Relaxed crystal structures

Y2Te2Se (R-3m), relaxed in optB86b-vdW:
{"group": "R-3m", "cell": {"a": 4.221, "c": 30.445}, "sites": [["Y", "6c", 0, 0, 0.3923], ["Te", "6c", 0, 0, 0.2192], ["Se", "3a", 0, 0, 0]]}

Cu2MgTe2 (R-3m), relaxed in optB86b-vdW:
{"group": "R-3m", "cell": {"a": 4.267, "c": 21.002}, "sites": [["Cu", "6c", 0, 0, 0.1312], ["Te", "6c", 0, 0, 0.2548], ["Mg", "3a", 0, 0, 0]]}

CaCu2Te2 (R-3m), relaxed in optB86b-vdW:
{"group": "R-3m", "cell": {"a": 4.266, "c": 22.763}, "sites": [["Cu", "6c", 0, 0, 0.1336], ["Te", "6c", 0, 0, 0.2477], ["Ca", "3a", 0, 0, 0]]}

Tl2CaTe2 (R-3m), relaxed in optB86b-vdW:
{"group": "R-3m", "cell": {"a": 4.587, "c": 28.355}, "sites": [["Tl", "6c", 0, 0, 0.2068], ["Te", "6c", 0, 0, 0.396], ["Ca", "3a", 0, 0, 0]]}

Tl2SrTe2 (R-3m), relaxed in optB86b-vdW:
{"group": "R-3m", "cell": {"a": 4.723, "c": 28.258}, "sites": [["Tl", "6c", 0, 0, 0.2044], ["Te", "6c", 0, 0, 0.4009], ["Sr", "3a", 0, 0, 0]]}

Tl2BaTe2 (R-3m), relaxed in optB86b-vdW:
{"group": "R-3m", "cell": {"a": 4.855, "c": 28.242}, "sites": [["Tl", "6c", 0, 0, 0.2025], ["Te", "6c", 0, 0, 0.4054], ["Ba", "3a", 0, 0, 0]]}

BaIn2Te2 (R-3m), relaxed in optB86b-vdW:
{"group": "R-3m", "cell": {"a": 4.766, "c": 27.748}, "sites": [["In", "6c", 0, 0, 0.1987], ["Te", "6c", 0, 0, 0.4087], ["Ba", "3a", 0, 0, 0]]}

Tl2SrTe2 (P-3m1), relaxed in optB86b-vdW:
{"group": "P-3m1", "cell": {"a": 4.642, "c": 10.098}, "sites": [["Sr", "1a", 0, 0, 0], ["Te", "2d", "1/3", "2/3", 0.1927], ["Tl", "2d", "1/3", "2/3", 0.6282]]}

Tl2SrTe2 (P4/nmm), relaxed in optB86b-vdW:
{"group": "P4/nmm", "origin": 2, "cell": {"a": 4.857, "c": 14.898}, "sites": [["Tl", "2a", 0.75, 0.25, 0], ["Te", "2c", 0.25, 0.25, 0.1648], ["Sr", "2c", 0.25, 0.25, 0.3849], ["Te", "2c", 0.25, 0.25, 0.6089], ["Tl", "2c", 0.25, 0.25, 0.819]]}
